Relaxed structures: AlSb/GaSb on AlAs0.375Sb0.625(001)

Each layer is strained to the substrate's lattice, and an alloy is one quasirandom cell.

Bulk GaSb, strained in its (001) plane (GaSb), relaxed in r2SCAN+rVV10:
{"group": "I-4m2", "cell": {"a": 4.226, "c": 6.225}, "sites": [["Ga", "2a", 0, 0, 0], ["Sb", "2d", 0, 0.5, 0.75]]}

A superlattice of the two layers (6 Al, 6 Ga and 12 Sb atoms), relaxed in r2SCAN:
24
Lattice="4.2264 0 0 0 4.2264 0 0 0 37.717" pbc="T T T"
Al 0 0 0.808
Sb 2.113 0 2.393
Al 2.113 2.113 3.977
Sb 0 2.113 5.562
Al 0 0 7.146
Sb 2.113 0 8.732
Al 2.113 2.113 10.317
Sb 0 2.113 11.903
Al 0 0 13.489
Sb 2.113 0 15.075
Al 2.113 2.113 16.662
Sb 0 2.113 18.245
Ga 0 0 19.808
Sb 2.113 0 21.364
Ga 2.113 2.113 22.922
Sb 0 2.113 24.48
Ga 0 0 26.038
Sb 2.113 0 27.596
Ga 2.113 2.113 29.154
Sb 0 2.113 30.711
Ga 0 0 32.268
Sb 2.113 0 33.825
Ga 2.113 2.113 35.382
Sb 0 2.113 36.943
